Relaxed structures from a DFT study of As on Ga's site at the Ga core of the 30° Shockley partial in GaAs (F-43m)

They can include metastable forms and reference structures, such as a clean host or a free molecule. Learned potentials proposed many of the starting structures, and made any amorphous part.

The defect in the perfect supercell (As289Ga287), relaxed in r2SCAN:
576
Lattice="20.8284 -19.6372 0 20.8284 19.6372 0 0 0 16.0337" pbc="T T T"
As 20.829 -17.183 -0.001
Ga 23.143 -16.366 -0.001
As 16.202 -13.908 -0.001
As 23.142 -13.912 -0.001
Ga 18.516 -13.091 -0.001
Ga 25.456 -13.096 -0.001
As 11.572 -10.636 -0.002
As 18.515 -10.637 -0.001
As 25.454 -10.643 -0.001
Ga 13.886 -9.819 -0.001
Ga 20.829 -9.819 -0.001
Ga 27.767 -9.826 0.003
As 13.886 -7.364 -0.001
As 20.827 -7.365 -0.001
As 27.708 -7.374 0.022
Ga 30.006 -6.557 0.029
Ga 16.2 -6.546 -0.001
Ga 23.14 -6.545 0.001
As 16.2 -4.092 -0.001
As 23.14 -4.091 0
As 30.077 -4.085 0.007
As 37.038 -4.082 0.009
Ga 11.572 -3.272 -0.001
Ga 18.514 -3.273 -0.001
Ga 25.453 -3.272 0.003
Ga 32.384 -3.194 0.029
As 11.572 -0.818 -0.002
As 25.456 -0.818 0.001
As 32.388 -0.756 0.022
Ga 20.828 0 -0.002
Ga 27.769 0.004 0.003
Ga 34.719 0.007 0.003
As 6.943 2.454 -0.001
As 27.77 2.457 -0.001
As 34.718 2.459 -0.001
Ga 30.084 3.276 0
Ga 37.032 3.276 -0.001
As 9.257 5.726 -0.001
Ga 32.401 6.546 -0.001
As 11.566 8.989 0.009
As 13.937 12.237 0.07
Ga 19.673 -16.365 2.003
As 19.672 -13.911 2.003
As 26.614 -13.911 2.004
Ga 15.044 -13.091 2.003
Ga 21.986 -13.093 2.004
As 15.044 -10.636 2.003
As 21.985 -10.639 2.004
As 28.926 -10.639 2.006
Ga 10.415 -9.818 2.002
Ga 17.358 -9.819 2.003
Ga 24.299 -9.821 2.006
Ga 31.237 -9.817 2.016
As 10.415 -7.364 2.002
As 17.357 -7.365 2.003
As 24.28 -7.366 2.014
As 31.238 -7.365 2.013
Ga 12.729 -6.546 2.003
Ga 19.67 -6.546 2.004
Ga 26.584 -6.542 2.03
As 5.787 -4.091 2.002
As 12.729 -4.091 2.003
As 19.67 -4.092 2.003
As 26.607 -4.089 2.011
As 33.557 -4.086 2.013
Ga 8.101 -3.273 2.002
Ga 15.043 -3.273 2.003
Ga 21.984 -3.273 2.005
Ga 28.92 -3.267 2.011
Ga 35.867 -3.268 2.016
As 1.158 -0.819 2.002
As 8.101 -0.818 2.003
As 15.043 -0.819 2.002
As 21.985 -0.819 2.003
As 28.924 -0.812 2.01
As 35.873 -0.815 2.006
Ga 3.472 -0.001 2.003
Ga 10.415 0 2.003
Ga 17.357 0 2.001
Ga 24.299 0.001 2.005
Ga 31.229 0.028 2.03
Ga 38.188 0 2.004
As 3.472 2.454 2.003
As 10.415 2.455 2.002
As 17.358 2.454 1.998
As 24.3 2.455 2.002
As 31.238 2.475 2.013
As 38.187 2.455 2.003
Ga 5.786 3.272 2.003
Ga 12.731 3.271 2.002
Ga 19.672 3.272 2
Ga 26.614 3.275 2.004
Ga 33.559 3.275 2.005
As 12.731 5.726 2.002
As 19.673 5.726 1.997
As 26.615 5.729 2.002
As 33.558 5.729 2.003
Ga 8.101 6.543 2.004
Ga 15.044 6.548 1.994
Ga 21.987 6.545 1.999
Ga 28.929 6.547 2.003
As 15.04 9.01 1.988
As 21.988 9 1.997
As 28.93 9.002 2.001
Ga 17.36 9.816 1.99
Ga 24.301 9.819 1.999
As 17.348 12.273 1.988
As 24.301 12.273 1.998
Ga 19.67 13.09 1.994
Ga 26.615 13.092 2
As 19.674 15.545 2.002
Ga 21.988 16.363 2.002
Ga 33.575 -6.558 2.085
As 20.829 -17.183 4.008
Ga 23.143 -16.365 4.008
As 16.2 -13.91 4.008
As 23.143 -13.911 4.008
Ga 18.515 -13.092 4.008
Ga 25.457 -13.093 4.008
As 11.572 -10.636 4.007
As 18.514 -10.638 4.008
As 25.456 -10.638 4.01
Ga 13.886 -9.818 4.008
Ga 20.828 -9.82 4.009
Ga 27.77 -9.819 4.012
As 13.886 -7.364 4.008
As 20.821 -7.365 4.012
As 27.766 -7.364 4.017
Ga 9.258 -6.545 4.006
Ga 16.2 -6.546 4.008
Ga 23.131 -6.545 4.018
Ga 30.082 -6.547 4.018
As 9.258 -4.091 4.006
As 16.2 -4.092 4.007
As 23.139 -4.091 4.011
As 30.085 -4.091 4.01
As 37.032 -4.092 4.01
Ga 4.63 -3.273 4.006
Ga 11.572 -3.273 4.007
Ga 18.513 -3.273 4.007
Ga 25.452 -3.27 4.014
Ga 32.4 -3.269 4.018
As 4.629 -0.818 4.007
As 11.572 -0.818 4.007
As 18.514 -0.819 4.005
As 25.454 -0.816 4.011
As 32.398 -0.814 4.017
As 39.344 -0.819 4.008
Ga 0.001 -0.001 4.007
Ga 6.943 0 4.007
Ga 13.886 -0.001 4.006
Ga 20.828 -0.001 4.007
Ga 27.767 0.004 4.014
Ga 34.714 0.002 4.012
As 6.944 2.454 4.008
As 13.887 2.453 4.006
As 20.829 2.453 4.004
As 27.77 2.458 4.01
As 34.715 2.456 4.009
Ga 9.258 3.272 4.007
Ga 16.201 3.273 4.002
Ga 23.143 3.273 4.006
Ga 30.081 3.284 4.017
Ga 37.029 3.273 4.008
As 9.258 5.727 4.008
As 16.202 5.727 3.998
As 23.144 5.727 4.003
As 30.084 5.735 4.011
Ga 11.573 6.543 4.007
Ga 18.516 6.545 4
Ga 25.458 6.547 4.005
Ga 32.401 6.547 4.008
As 11.574 8.997 4.01
As 18.515 9 3.997
As 25.459 9.001 4.004
Ga 13.89 9.81 4.007
Ga 20.83 9.818 4
Ga 27.773 9.819 4.005
As 20.829 12.272 3.998
As 27.773 12.274 4.005
Ga 16.21 13.091 4.007
Ga 23.144 13.091 4.001
As 23.145 15.545 4.006
Ga 18.518 16.363 4.007
As 13.902 12.262 4.067
Ga 19.672 -16.365 6.012
As 19.672 -13.911 6.012
As 26.615 -13.91 6.012
Ga 15.043 -13.092 6.012
Ga 21.986 -13.092 6.013
As 15.043 -10.637 6.012
As 21.985 -10.637 6.013
As 28.931 -10.636 6.013
Ga 10.415 -9.818 6.012
Ga 17.357 -9.819 6.013
Ga 24.299 -9.819 6.014
As 10.415 -7.364 6.011
As 17.354 -7.365 6.014
As 24.299 -7.364 6.017
As 31.245 -7.365 6.016
Ga 12.729 -6.545 6.011
Ga 19.667 -6.546 6.016
Ga 26.614 -6.545 6.023
As 5.787 -4.091 6.01
As 12.729 -4.091 6.011
As 19.669 -4.092 6.013
As 26.613 -4.091 6.016
As 33.559 -4.093 6.016
Ga 8.101 -3.273 6.011
Ga 15.043 -3.274 6.011
Ga 21.982 -3.272 6.014
Ga 28.929 -3.273 6.015
Ga 35.874 -3.276 6.018
As 1.158 -0.819 6.011
As 8.101 -0.818 6.011
As 15.043 -0.82 6.011
As 21.984 -0.818 6.013
As 28.928 -0.818 6.015
As 35.872 -0.821 6.013
Ga 3.472 0 6.011
Ga 10.415 0 6.011
Ga 17.357 -0.001 6.009
Ga 24.297 0.002 6.015
Ga 31.242 0 6.023
Ga 38.186 -0.001 6.013
As 3.472 2.454 6.012
As 10.415 2.454 6.011
As 17.358 2.453 6.006
As 24.299 2.456 6.012
As 31.242 2.456 6.016
As 38.186 2.454 6.012
Ga 5.787 3.273 6.012
Ga 12.73 3.272 6.01
Ga 19.672 3.272 6.007
Ga 26.612 3.276 6.013
Ga 33.557 3.274 6.014
As 12.731 5.726 6.01
As 19.674 5.726 6.004
As 26.614 5.729 6.011
As 33.557 5.728 6.013
Ga 8.101 6.546 6.013
Ga 15.048 6.539 6.007
Ga 21.987 6.545 6.007
Ga 28.927 6.55 6.015
As 15.05 8.99 6.003
As 21.989 8.999 6.004
As 28.929 9.003 6.012
Ga 10.419 9.817 6.018
Ga 17.363 9.815 6.004
Ga 24.302 9.819 6.007
As 17.37 12.27 6.003
As 24.302 12.273 6.006
Ga 19.68 13.089 6.007
Ga 26.615 13.092 6.008
As 19.674 15.544 6.01
Ga 21.987 16.363 6.01
Ga 33.56 -6.547 6.051
As 20.829 -17.184 8.016
Ga 23.143 -16.365 8.016
As 16.201 -13.911 8.016
As 23.144 -13.91 8.016
Ga 18.515 -13.092 8.016
Ga 25.458 -13.092 8.016
As 11.572 -10.637 8.016
As 18.515 -10.638 8.017
As 25.458 -10.637 8.017
Ga 13.886 -9.819 8.016
Ga 20.829 -9.819 8.018
Ga 27.773 -9.818 8.018
As 13.884 -7.365 8.016
As 20.828 -7.364 8.018
As 27.778 -7.364 8.024
Ga 9.258 -6.545 8.015
Ga 16.197 -6.546 8.017
Ga 23.143 -6.546 8.02
Ga 30.096 -6.549 8.023
As 9.258 -4.091 8.015
As 16.199 -4.092 8.016
As 23.141 -4.091 8.018
As 30.088 -4.093 8.017
As 37.03 -4.098 8.018
Ga 4.63 -3.273 8.014
Ga 11.572 -3.273 8.016
Ga 18.512 -3.273 8.016
Ga 25.454 -3.272 8.018
Ga 32.407 -3.282 8.023
As 4.629 -0.818 8.015
As 11.572 -0.818 8.016
As 18.513 -0.819 8.014
As 25.456 -0.818 8.018
As 32.402 -0.824 8.023
As 39.343 -0.821 8.015
Ga 0 -0.001 8.015
Ga 6.944 0.001 8.015
Ga 13.886 -0.001 8.015
Ga 20.827 0.001 8.016
Ga 27.77 0.002 8.017
Ga 34.714 -0.001 8.017
As 6.944 2.455 8.016
As 13.888 2.452 8.013
As 20.828 2.455 8.014
As 27.771 2.456 8.017
As 34.715 2.453 8.017
Ga 9.259 3.274 8.016
Ga 16.203 3.27 8.012
Ga 23.141 3.274 8.015
Ga 30.086 3.273 8.019
Ga 37.029 3.272 8.016
As 9.26 5.728 8.016
As 16.204 5.722 8.011
As 23.143 5.728 8.013
As 30.086 5.728 8.017
Ga 11.575 6.549 8.014
Ga 18.518 6.543 8.008
Ga 25.456 6.547 8.014
Ga 32.4 6.546 8.017
As 11.579 9.002 8.018
As 18.523 8.995 8.005
As 25.457 9.002 8.013
Ga 13.9 9.816 8.009
Ga 20.833 9.817 8.008
Ga 27.771 9.821 8.015
As 13.896 12.266 8.032
As 20.836 12.271 8.01
As 27.772 12.275 8.014
Ga 16.207 13.079 8.009
Ga 23.147 13.091 8.011
As 23.146 15.545 8.013
Ga 18.513 16.36 8.014
Ga 19.672 -16.365 10.02
As 19.672 -13.911 10.02
As 26.616 -13.91 10.02
Ga 15.043 -13.093 10.02
Ga 21.987 -13.092 10.021
As 15.043 -10.638 10.02
As 21.987 -10.637 10.021
As 28.932 -10.638 10.019
Ga 10.414 -9.818 10.02
Ga 17.357 -9.819 10.02
Ga 24.302 -9.819 10.021
As 10.414 -7.364 10.02
As 17.356 -7.365 10.02
As 24.302 -7.364 10.024
As 31.289 -7.363 10.004
Ga 12.728 -6.546 10.02
Ga 19.669 -6.546 10.021
Ga 26.618 -6.546 10.025
As 5.787 -4.09 10.019
As 12.728 -4.091 10.02
As 19.67 -4.091 10.02
As 26.611 -4.091 10.022
As 33.572 -4.135 10.003
Ga 8.101 -3.272 10.019
Ga 15.042 -3.273 10.02
Ga 21.984 -3.272 10.021
Ga 28.923 -3.269 10.011
Ga 35.87 -3.276 10.025
As 1.157 -0.82 10.02
As 8.101 -0.818 10.02
As 15.043 -0.819 10.019
As 21.984 -0.818 10.02
As 28.927 -0.816 10.021
As 35.873 -0.821 10.018
Ga 3.471 0 10.02
Ga 10.415 0.001 10.02
Ga 17.357 -0.001 10.019
Ga 24.298 0.001 10.021
Ga 31.244 -0.004 10.025
Ga 38.187 -0.002 10.02
As 3.472 2.454 10.02
As 10.416 2.456 10.02
As 17.358 2.452 10.017
As 24.299 2.456 10.019
As 31.244 2.452 10.024
As 38.186 2.453 10.02
Ga 5.787 3.273 10.02
Ga 12.731 3.272 10.017
Ga 19.671 3.273 10.018
Ga 26.613 3.275 10.02
Ga 33.558 3.271 10.021
As 12.735 5.724 10.014
As 19.673 5.727 10.015
As 26.614 5.729 10.018
As 33.557 5.726 10.021
Ga 8.103 6.546 10.02
Ga 15.048 6.55 10.012
Ga 21.986 6.546 10.016
Ga 28.927 6.548 10.019
As 15.05 8.997 10.01
As 21.987 9 10.015
As 28.928 9.002 10.019
Ga 10.417 9.821 10.025
Ga 17.359 9.818 10.002
Ga 24.3 9.819 10.017
As 17.363 12.268 10.01
As 24.303 12.274 10.016
Ga 19.67 13.086 10.012
Ga 26.616 13.093 10.018
As 19.677 15.541 10.014
Ga 21.988 16.363 10.017
Ga 33.651 -6.612 10.108
As 20.829 -17.185 12.024
Ga 23.143 -16.365 12.024
As 16.2 -13.912 12.024
As 23.144 -13.91 12.025
Ga 18.514 -13.093 12.024
Ga 25.459 -13.091 12.024
As 11.572 -10.636 12.024
As 18.514 -10.639 12.024
As 25.461 -10.635 12.026
Ga 13.886 -9.819 12.024
Ga 20.828 -9.82 12.024
Ga 27.778 -9.82 12.021
As 13.885 -7.364 12.024
As 20.825 -7.365 12.024
As 27.784 -7.363 12.033
Ga 9.257 -6.545 12.024
Ga 16.199 -6.546 12.024
Ga 23.138 -6.546 12.024
Ga 30.097 -6.525 11.96
As 9.258 -4.091 12.024
As 16.2 -4.092 12.024
As 23.141 -4.091 12.025
As 30.071 -4.081 12.025
As 37.042 -4.136 12.001
Ga 4.63 -3.272 12.023
Ga 11.572 -3.272 12.024
Ga 18.513 -3.273 12.024
Ga 25.454 -3.271 12.025
Ga 32.385 -3.291 11.96
As 4.63 -0.817 12.024
As 11.572 -0.818 12.024
As 18.514 -0.819 12.024
As 25.455 -0.817 12.025
As 32.404 -0.83 12.033
As 39.341 -0.827 12.023
Ga 6.944 0.001 12.024
Ga 13.886 0 12.023
Ga 20.828 0 12.024
Ga 27.768 0.002 12.024
Ga 34.717 -0.006 12.021
As 34.714 2.45 12.026
As 6.946 2.457 12.024
As 13.887 2.454 12.022
As 20.828 2.454 12.022
As 27.77 2.457 12.024
Ga 9.26 3.277 12.024
Ga 16.202 3.272 12.02
Ga 23.142 3.274 12.023
Ga 30.084 3.277 12.023
Ga 37.029 3.27 12.024
As 9.265 5.733 12.023
As 16.203 5.724 12.015
As 23.143 5.728 12.021
As 30.085 5.731 12.023
Ga 18.515 6.549 12.018
Ga 25.457 6.547 12.023
Ga 32.4 6.546 12.024
Ga 11.583 6.552 12.016
As 11.619 9.004 12.001
As 18.512 9.002 12.015
As 25.458 9.001 12.021
Ga 20.826 9.817 12.018
Ga 27.771 9.82 12.023
Ga 13.914 9.942 11.977
As 20.834 12.272 12.015
As 27.772 12.274 12.023
Ga 16.095 13.024 11.977
Ga 23.145 13.091 12.019
As 23.145 15.546 12.022
Ga 18.512 16.352 12.015
Ga 20.826 19.634 12.024
As 13.783 12.347 12.223
Ga 19.671 -16.368 14.028
As 19.671 -13.912 14.028
As 26.618 -13.907 14.028
Ga 15.044 -13.091 14.028
Ga 21.985 -13.094 14.028
As 15.043 -10.637 14.028
As 21.985 -10.639 14.029
As 28.939 -10.626 14.029
Ga 10.415 -9.818 14.028
Ga 17.357 -9.819 14.028
Ga 24.299 -9.82 14.028
As 10.415 -7.364 14.028
As 17.356 -7.365 14.028
As 24.294 -7.365 14.027
As 31.152 -7.4 14.024
Ga 12.729 -6.545 14.028
Ga 19.67 -6.546 14.029
Ga 26.605 -6.544 14.029
As 5.787 -4.091 14.027
As 12.729 -4.091 14.028
As 19.67 -4.092 14.029
As 26.609 -4.09 14.031
As 33.561 -3.994 14.024
Ga 8.101 -3.273 14.028
Ga 15.043 -3.273 14.028
Ga 21.984 -3.273 14.029
Ga 28.919 -3.267 14.041
Ga 35.938 -3.293 14.007
As 1.158 -0.819 14.027
As 8.101 -0.818 14.028
As 15.043 -0.819 14.028
As 21.985 -0.819 14.028
As 28.926 -0.814 14.03
As 35.865 -0.832 14.028
Ga 3.473 0 14.027
Ga 10.415 0.001 14.028
Ga 17.357 0.001 14.028
Ga 24.299 0.001 14.03
Ga 31.237 0.008 14.028
Ga 38.184 -0.006 14.026
As 38.184 2.45 14.028
As 3.474 2.456 14.028
As 10.416 2.455 14.027
As 17.358 2.455 14.026
As 24.3 2.455 14.027
As 31.242 2.46 14.026
Ga 5.788 3.274 14.027
Ga 12.73 3.273 14.026
Ga 19.672 3.274 14.026
Ga 26.613 3.275 14.028
Ga 33.558 3.274 14.028
As 12.733 5.727 14.022
As 19.672 5.727 14.023
As 26.615 5.729 14.027
As 33.558 5.728 14.028
Ga 8.106 6.549 14.026
Ga 21.986 6.546 14.025
Ga 28.928 6.548 14.028
Ga 15.046 6.551 14.014
As 15.043 9.002 13.974
As 21.986 9 14.023
As 28.929 9.002 14.027
Ga 10.455 9.762 14.007
Ga 17.355 9.821 14.025
Ga 24.3 9.819 14.025
As 17.356 12.273 13.974
As 24.3 12.273 14.025
Ga 19.668 13.087 14.013
Ga 26.614 13.092 14.027
As 19.674 15.543 14.022
Ga 21.986 16.363 14.025
As 32.926 -6.099 15.123
Ga 9.258 -6.545 16.032
As 9.258 -4.091 16.032
Ga 4.629 -3.273 16.031
As 4.629 -0.818 16.032
As 18.514 -0.819 16.031
As 39.344 -0.818 16.032
Ga 0.002 0 16.031
Ga 6.943 -0.001 16.032
Ga 13.886 0 16.031
As 13.887 2.454 16.03
As 20.829 2.454 16.03
Ga 9.257 3.271 16.031
Ga 16.2 3.276 16.028
Ga 23.143 3.273 16.031
As 16.2 5.731 16.023
As 23.144 5.727 16.029
As 30.086 5.73 16.032
Ga 11.574 6.533 16.029
Ga 18.515 6.545 16.027
Ga 25.457 6.546 16.031
As 18.517 8.998 16.023
As 25.458 9.001 16.029
Ga 13.886 9.762 15.983
Ga 20.83 9.818 16.027
Ga 27.772 9.819 16.031
As 20.825 12.273 16.022
As 27.772 12.274 16.031
Ga 16.254 13.111 15.983
Ga 23.14 13.091 16.028
As 23.144 15.546 16.03
Ga 18.528 16.366 16.029
